Relaxed structures from a DFT study of P on Si's site at the perfect screw dislocation in SiC (F-43m)

They can include metastable forms and reference structures, such as a clean host or a free molecule. Learned potentials proposed many of the starting structures, and made any amorphous part.

The host after the guest has left (288 C and 288 Si atoms), relaxed in r2SCAN:
576
Lattice="16.3671 -15.1168 1.5399 15.8743 15.1168 -1.5401 0 0 12.3218" pbc="T T T"
Si 23.153 7.87 -0.748
C 10.641 7.189 -0.564
C 21.36 7.275 -0.59
Si 10.643 5.305 -0.515
Si 12.422 7.83 -0.46
Si 19.551 10.425 -0.459
C 14.235 4.708 -0.379
C 19.581 4.759 -0.438
Si 16.01 5.357 -0.375
C 16 7.244 -0.408
Si 17.779 7.891 -0.438
C 12.419 9.715 -0.431
C 17.77 9.78 -0.397
Si 14.193 10.365 -0.363
Si 14.263 2.822 -0.27
C 14.174 12.251 -0.252
Si 15.936 12.91 -0.221
C 10.923 -0.392 0.05
Si 31.342 0.306 0.019
Si 23.101 0.418 -0.031
C 15.881 14.796 -0.027
Si 4.423 0.369 0.068
C 19.771 -2.81 0.313
Si 10.877 -2.281 0.297
C 4.374 2.249 0.298
Si 27.687 2.781 0.324
Si 21.544 -2.158 0.37
C 25.907 2.117 0.413
C 9.128 -2.991 0.524
Si 6.147 2.869 0.505
Si 9.095 -4.819 0.602
C 6.143 4.755 0.584
C 23.401 -5.345 0.67
Si 24.062 5.346 0.694
C 24.065 7.232 0.739
C 7.284 -5.363 0.841
Si 7.938 5.34 0.818
C 7.943 7.229 0.774
Si 25.186 -4.743 0.914
C 22.259 4.784 0.921
Si 9.737 7.828 0.931
C 25.167 -2.82 0.993
Si 22.257 2.924 0.998
Si 20.463 7.906 0.988
C 20.46 9.798 1.035
Si 5.422 -2.137 1.145
C 8.271 -0.462 1.122
C 9.805 2.144 1.077
C 11.552 4.684 1.07
Si 13.331 5.327 1.136
Si 18.685 5.383 1.111
C 13.322 7.213 1.098
C 18.679 7.27 1.085
Si 15.1 7.861 1.133
Si 11.518 10.343 1.094
C 3.65 -2.799 1.202
Si 26.956 -2.252 1.215
C 20.492 2.25 1.214
Si 11.576 2.795 1.18
C 16.909 4.737 1.174
C 15.09 9.747 1.169
Si 16.865 10.397 1.17
C 15.165 2.194 1.308
Si 16.931 2.849 1.283
C 16.837 12.284 1.284
C 26.853 -0.376 1.458
C 18.751 -0.293 1.536
Si 1.753 0.339 1.549
Si 9.948 0.266 1.463
Si 15.226 0.307 1.512
Si 28.655 0.279 1.545
Si 20.486 0.36 1.452
C 13.474 -0.351 1.558
C 5.318 -0.256 1.577
C 15.411 -12.923 1.748
Si 13.519 -2.236 1.749
Si 17.177 -12.267 1.772
C 17.083 -2.834 1.769
Si 18.849 -2.176 1.785
C 28.602 2.161 1.809
Si 3.475 2.876 1.841
C 17.155 -10.38 1.879
Si 13.575 -9.795 1.916
Si 18.93 -9.733 1.941
Si 15.346 -7.258 1.92
C 15.336 -5.371 1.883
Si 17.111 -4.72 1.883
C 11.755 -2.889 1.853
C 11.792 -10.442 1.981
C 13.566 -7.906 1.955
C 18.926 -7.846 1.968
C 20.706 -5.317 2.018
Si 11.764 -4.773 1.958
Si 8.181 -2.25 2.01
Si 9.984 -7.287 2.121
Si 20.709 -7.207 2.066
C 9.986 -5.408 2.122
Si 22.498 -4.695 2.148
C 22.507 -2.794 2.054
Si 6.998 0.445 2.107
C 7.053 2.309 2.098
Si 24.98 2.803 2.097
C 24.98 4.695 2.161
Si 23.156 7.879 2.333
Si 6.377 -4.696 2.444
C 8.858 4.697 2.431
C 26.106 -5.409 2.471
C 6.386 -2.794 2.539
Si 23.119 0.444 2.486
C 23.174 2.308 2.495
Si 8.86 2.805 2.496
Si 21.362 5.393 2.503
C 10.637 7.206 2.517
C 21.363 7.277 2.494
Si 24.302 -2.249 2.582
C 19.582 4.761 2.644
Si 10.645 5.316 2.565
Si 12.42 7.837 2.62
Si 17.778 7.889 2.642
C 12.412 9.723 2.649
Si 19.549 10.419 2.621
C 27.876 -2.889 2.739
C 14.232 4.703 2.701
Si 16.008 5.354 2.705
C 15.999 7.241 2.672
C 17.769 9.776 2.683
Si 14.189 10.369 2.718
Si 2.728 -2.176 2.808
Si 29.64 -2.236 2.844
C 12.482 2.16 2.784
C 17.83 2.226 2.843
Si 14.256 2.815 2.811
Si 19.596 2.876 2.752
C 14.164 12.256 2.829
Si 15.93 12.912 2.861
C 29.594 -0.351 3.034
C 21.439 -0.256 3.016
Si 12.535 0.279 3.047
Si 17.874 0.34 3.043
C 10.732 -0.376 3.135
C 2.631 -0.293 3.057
C 16.127 -0.321 3.08
Si 26.069 0.266 3.129
Si 31.347 0.307 3.08
Si 4.366 0.36 3.141
C 15.867 14.798 3.057
C 18.077 -12.891 3.29
Si 14.502 -12.301 3.322
C 14.42 -2.866 3.304
Si 16.183 -2.207 3.274
C 14.478 -10.413 3.432
Si 16.255 -9.762 3.427
C 18.016 -5.338 3.45
Si 14.439 -4.751 3.415
C 19.77 -2.799 3.392
Si 10.835 -2.252 3.377
Si 21.543 -2.137 3.448
C 4.372 2.251 3.379
Si 27.697 2.795 3.414
C 19.828 -10.357 3.489
C 16.245 -7.874 3.461
Si 12.67 -7.285 3.513
Si 18.025 -7.226 3.491
C 12.666 -5.401 3.484
Si 19.797 -4.692 3.512
C 24.392 -0.462 3.471
C 25.926 2.144 3.516
Si 10.894 -9.808 3.568
Si 21.608 -9.726 3.629
C 10.89 -7.926 3.616
C 21.607 -7.845 3.639
C 9.046 -2.82 3.6
Si 6.136 2.924 3.595
Si 9.065 -4.744 3.679
C 6.139 4.784 3.672
Si 23.399 -7.247 3.799
C 23.405 -5.363 3.751
Si 24.058 5.34 3.773
C 24.063 7.229 3.815
C 7.28 -5.346 3.922
Si 7.941 5.346 3.9
C 7.943 7.232 3.857
Si 25.216 -4.819 3.991
C 22.264 4.755 4.008
Si 9.737 7.829 4.03
C 25.249 -2.991 4.069
Si 22.268 2.869 4.088
C 11.546 4.674 4.15
Si 20.459 7.905 4.068
C 20.453 9.791 4.117
Si 5.423 -2.158 4.223
C 9.786 2.117 4.179
Si 13.329 5.322 4.216
Si 18.683 5.382 4.192
C 13.32 7.211 4.176
C 18.677 7.268 4.165
Si 15.1 7.86 4.212
C 15.091 9.747 4.247
Si 11.516 10.34 4.187
Si 16.867 10.398 4.249
C 3.65 -2.81 4.28
Si 26.998 -2.281 4.296
C 20.495 2.249 4.294
Si 11.566 2.781 4.267
C 16.908 4.736 4.255
C 15.164 2.193 4.385
Si 16.93 2.85 4.361
C 16.841 12.286 4.361
C 27.044 -0.393 4.543
Si 20.544 0.369 4.524
C 13.472 -0.354 4.607
C 5.26 -0.291 4.634
C 18.781 -0.286 4.613
Si 1.75 0.339 4.64
Si 15.222 0.306 4.574
Si 28.739 0.278 4.629
Si 6.98 0.417 4.623
Si 9.902 0.241 4.721
C 15.411 -12.923 4.825
Si 13.515 -2.24 4.817
Si 17.177 -12.268 4.85
C 11.751 -2.895 4.91
C 17.087 -2.83 4.852
Si 18.854 -2.17 4.867
C 28.621 2.162 4.889
Si 3.474 2.876 4.925
C 17.155 -10.381 4.958
Si 13.578 -9.79 4.999
Si 18.93 -9.735 5.021
C 13.569 -7.903 5.038
C 18.924 -7.849 5.048
Si 15.347 -7.255 5.002
C 15.338 -5.368 4.966
Si 11.762 -4.778 5.026
Si 17.113 -4.718 4.965
C 11.799 -10.433 5.066
Si 20.706 -7.215 5.144
C 20.7 -5.328 5.096
C 22.488 -2.822 5.112
C 24.385 -0.471 5.146
Si 9.983 -7.29 5.183
C 9.982 -5.409 5.171
Si 22.488 -4.71 5.22
C 7.043 2.24 5.156
Si 24.96 2.798 5.179
C 24.97 4.693 5.243
Si 8.175 -2.301 5.268
Si 23.153 7.87 5.413
Si 6.367 -4.71 5.533
Si 24.295 -2.301 5.486
C 8.85 4.69 5.51
C 26.104 -5.408 5.583
C 6.367 -2.822 5.641
C 8.264 -0.471 5.608
C 23.164 2.241 5.598
Si 8.839 2.797 5.575
Si 10.643 5.305 5.646
Si 21.359 5.395 5.574
C 10.641 7.189 5.597
C 21.36 7.275 5.571
C 19.581 4.759 5.723
Si 12.422 7.83 5.701
Si 17.779 7.891 5.723
C 12.419 9.715 5.729
Si 19.551 10.425 5.701
C 27.872 -2.895 5.844
Si 19.594 2.875 5.829
C 14.235 4.708 5.782
Si 16.01 5.357 5.786
C 16 7.244 5.753
C 17.77 9.78 5.764
Si 14.193 10.365 5.798
Si 2.733 -2.17 5.887
Si 29.636 -2.239 5.937
C 12.499 2.164 5.865
C 17.828 2.225 5.922
Si 14.263 2.822 5.891
C 14.174 12.251 5.909
Si 15.936 12.91 5.94
Si 26.022 0.241 6.032
C 29.593 -0.354 6.147
C 2.661 -0.286 6.141
C 21.381 -0.291 6.12
Si 12.618 0.279 6.125
Si 17.87 0.339 6.113
Si 23.101 0.418 6.13
C 15.881 14.796 6.134
C 10.923 -0.392 6.211
C 16.113 -0.32 6.156
Si 31.342 0.306 6.18
Si 4.423 0.369 6.229
C 18.074 -12.891 6.372
Si 14.51 -12.296 6.403
C 14.41 -2.861 6.384
Si 16.177 -2.206 6.353
C 14.482 -10.41 6.512
Si 16.257 -9.761 6.508
C 16.247 -7.874 6.541
C 18.016 -5.341 6.531
Si 14.435 -4.748 6.496
C 19.771 -2.81 6.473
Si 10.877 -2.281 6.458
Si 21.544 -2.158 6.531
C 4.374 2.249 6.459
Si 27.687 2.781 6.485
C 19.828 -10.356 6.571
Si 10.887 -9.805 6.648
Si 12.666 -7.281 6.594
Si 18.025 -7.228 6.571
C 12.658 -5.394 6.565
Si 19.796 -4.697 6.593
C 25.907 2.117 6.574
Si 21.607 -9.719 6.72
C 10.881 -7.913 6.697
C 21.608 -7.837 6.723
C 9.128 -2.991 6.685
Si 6.147 2.869 6.666
C 6.143 4.755 6.745
C 23.401 -5.345 6.831
Si 9.095 -4.819 6.762
Si 23.402 -7.238 6.881
Si 24.062 5.346 6.855
C 7.943 7.229 6.935
C 24.065 7.232 6.9
C 7.284 -5.363 7.002
Si 7.938 5.34 6.979
Si 25.186 -4.743 7.075
C 22.259 4.784 7.082
Si 9.737 7.828 7.092
Si 20.463 7.906 7.148
C 25.167 -2.82 7.154
C 9.805 2.144 7.238
Si 22.257 2.924 7.159
C 11.552 4.684 7.231
C 18.679 7.27 7.246
C 20.46 9.798 7.196
Si 5.422 -2.137 7.305
C 8.271 -0.462 7.283
Si 11.576 2.795 7.341
C 16.909 4.737 7.335
Si 13.331 5.327 7.296
Si 18.685 5.383 7.272
C 13.322 7.213 7.259
Si 15.1 7.861 7.294
C 15.09 9.747 7.33
Si 11.518 10.343 7.255
Si 16.865 10.397 7.331
C 3.65 -2.799 7.362
Si 26.956 -2.252 7.376
C 20.492 2.25 7.375
Si 16.931 2.849 7.444
C 16.837 12.284 7.445
C 15.165 2.194 7.469
C 26.852 -0.376 7.619
Si 9.948 0.266 7.624
Si 20.486 0.36 7.613
C 13.474 -0.351 7.719
C 5.318 -0.256 7.738
C 18.751 -0.293 7.697
Si 1.753 0.339 7.71
Si 15.226 0.307 7.673
Si 28.655 0.279 7.706
C 15.411 -12.923 7.909
Si 17.177 -12.267 7.933
C 17.083 -2.834 7.93
Si 13.519 -2.236 7.91
Si 18.849 -2.176 7.946
C 17.155 -10.38 8.039
C 15.336 -5.371 8.044
Si 17.111 -4.72 8.044
C 11.755 -2.889 8.014
C 28.602 2.161 7.97
Si 3.475 2.876 8.002
C 11.792 -10.442 8.142
Si 13.575 -9.795 8.077
Si 18.93 -9.733 8.102
C 13.566 -7.906 8.116
C 18.926 -7.846 8.129
Si 15.346 -7.258 8.08
Si 11.764 -4.773 8.119
Si 20.709 -7.207 8.226
C 20.706 -5.317 8.179
C 22.507 -2.794 8.215
Si 8.181 -2.25 8.171
Si 9.984 -7.287 8.282
C 9.986 -5.408 8.283
Si 22.498 -4.695 8.309
Si 6.998 0.445 8.268
C 7.053 2.309 8.259
Si 24.98 2.804 8.258
C 24.98 4.695 8.322
Si 23.156 7.879 8.494
C 26.106 -5.409 8.632
Si 6.377 -4.696 8.605
Si 23.119 0.444 8.647
C 8.858 4.697 8.592
C 6.386 -2.794 8.7
Si 24.302 -2.25 8.743
C 23.174 2.308 8.656
Si 8.86 2.805 8.657
Si 10.645 5.316 8.726
Si 21.362 5.393 8.664
C 10.637 7.206 8.678
C 21.363 7.277 8.655
C 19.582 4.761 8.805
C 15.999 7.241 8.833
Si 12.42 7.837 8.781
Si 17.778 7.889 8.803
C 12.412 9.723 8.81
C 17.769 9.776 8.844
Si 19.549 10.419 8.781
C 27.876 -2.889 8.9
C 12.482 2.16 8.944
Si 19.596 2.876 8.913
C 14.232 4.703 8.862
Si 16.008 5.354 8.866
Si 14.189 10.369 8.879
Si 2.728 -2.176 8.968
Si 29.64 -2.236 9.005
C 17.83 2.226 9.004
Si 14.256 2.815 8.972
C 14.164 12.256 8.99
Si 15.93 12.912 9.022
C 29.594 -0.351 9.195
C 2.631 -0.293 9.218
C 16.127 -0.321 9.241
C 21.439 -0.256 9.177
Si 12.535 0.279 9.208
Si 17.874 0.34 9.204
Si 31.347 0.307 9.241
C 15.867 14.798 9.218
C 10.732 -0.376 9.296
Si 26.069 0.266 9.29
Si 4.366 0.36 9.302
Si 16.183 -2.207 9.435
C 18.077 -12.891 9.451
Si 14.502 -12.301 9.483
C 14.42 -2.866 9.465
Si 10.835 -2.252 9.538
C 4.372 2.251 9.54
C 14.478 -10.413 9.593
C 19.828 -10.357 9.65
Si 16.255 -9.762 9.588
C 16.245 -7.874 9.622
C 12.666 -5.401 9.645
C 18.016 -5.338 9.611
Si 14.439 -4.751 9.576
C 19.77 -2.799 9.553
Si 21.543 -2.137 9.609
C 24.392 -0.462 9.632
Si 27.697 2.795 9.575
Si 10.894 -9.808 9.729
Si 12.67 -7.285 9.674
Si 18.025 -7.226 9.652
Si 19.797 -4.692 9.673
C 25.926 2.144 9.677
Si 21.608 -9.726 9.79
C 10.89 -7.926 9.777
C 21.607 -7.845 9.8
Si 9.065 -4.744 9.84
C 9.046 -2.82 9.761
Si 6.136 2.924 9.756
C 6.139 4.784 9.833
C 23.405 -5.363 9.912
Si 24.058 5.34 9.934
Si 23.399 -7.247 9.96
C 7.943 7.232 10.018
C 24.063 7.229 9.976
C 7.28 -5.346 10.083
Si 7.941 5.346 10.061
Si 25.216 -4.819 10.152
C 25.249 -2.991 10.23
Si 22.268 2.869 10.249
C 22.264 4.755 10.169
Si 9.737 7.829 10.191
Si 20.459 7.905 10.229
C 9.786 2.117 10.34
C 11.546 4.674 10.311
C 13.32 7.211 10.337
C 18.677 7.268 10.326
C 20.453 9.791 10.278
Si 11.516 10.34 10.348
C 3.65 -2.81 10.441
Si 5.423 -2.158 10.384
Si 11.566 2.781 10.428
C 16.908 4.736 10.416
Si 13.329 5.322 10.377
Si 18.683 5.382 10.353
Si 15.1 7.86 10.373
C 15.091 9.747 10.408
Si 16.867 10.398 10.41
Si 26.998 -2.281 10.456
C 15.164 2.193 10.546
C 20.495 2.249 10.455
Si 16.93 2.85 10.522
C 16.841 12.286 10.522
C 27.044 -0.393 10.704
Si 15.222 0.306 10.735
Si 20.544 0.369 10.685
C 13.472 -0.354 10.768
C 5.26 -0.291 10.795
C 18.781 -0.286 10.774
Si 1.75 0.339 10.801
Si 28.739 0.278 10.79
Si 6.98 0.418 10.784
Si 9.902 0.241 10.882
C 15.411 -12.923 10.986
Si 17.177 -12.268 11.011
C 17.087 -2.83 11.013
Si 13.515 -2.24 10.978
Si 18.854 -2.17 11.028
C 28.621 2.162 11.05
C 17.155 -10.381 11.119
C 15.338 -5.368 11.127
Si 17.113 -4.718 11.126
C 11.751 -2.895 11.071
Si 3.474 2.876 11.085
C 11.799 -10.433 11.227
Si 13.578 -9.79 11.16
Si 18.93 -9.735 11.182
C 13.569 -7.903 11.199
C 18.924 -7.849 11.209
Si 15.347 -7.255 11.163
Si 11.762 -4.778 11.187
Si 9.983 -7.29 11.344
Si 20.706 -7.215 11.305
C 9.982 -5.409 11.332
C 20.7 -5.328 11.257
C 22.488 -2.822 11.273
C 24.385 -0.471 11.306
C 7.043 2.24 11.317
Si 24.96 2.798 11.34
Si 22.488 -4.71 11.381
Si 8.175 -2.301 11.428
C 24.97 4.693 11.404
Si 24.295 -2.301 11.647
C 26.104 -5.408 11.744
Si 6.367 -4.71 11.694
Si 8.839 2.797 11.735
C 8.85 4.69 11.671
Si 21.359 5.395 11.735
C 6.367 -2.822 11.802
C 8.264 -0.471 11.769
C 23.164 2.241 11.758
C 27.872 -2.895 12.005
Si 2.733 -2.17 12.048
C 12.499 2.164 12.026
Si 19.594 2.875 11.99
Si 29.636 -2.239 12.098
C 17.828 2.225 12.083
Si 26.022 0.241 12.193
C 29.593 -0.354 12.308
C 2.661 -0.286 12.302
C 16.113 -0.32 12.317
C 21.381 -0.291 12.281
Si 12.618 0.279 12.286
Si 17.87 0.339 12.274
C 18.074 -12.891 12.533
C 14.41 -2.861 12.545
Si 16.177 -2.206 12.513
Si 14.51 -12.296 12.564
C 14.482 -10.41 12.673
C 19.828 -10.356 12.732
Si 16.257 -9.761 12.669
C 16.247 -7.874 12.702
Si 18.025 -7.228 12.732
C 12.658 -5.394 12.726
C 18.016 -5.341 12.691
Si 14.435 -4.748 12.656
Si 10.887 -9.805 12.809
Si 12.666 -7.281 12.755
Si 19.796 -4.697 12.753
Si 21.607 -9.719 12.881
C 10.881 -7.913 12.857
C 21.608 -7.837 12.884
Si 23.402 -7.238 13.042
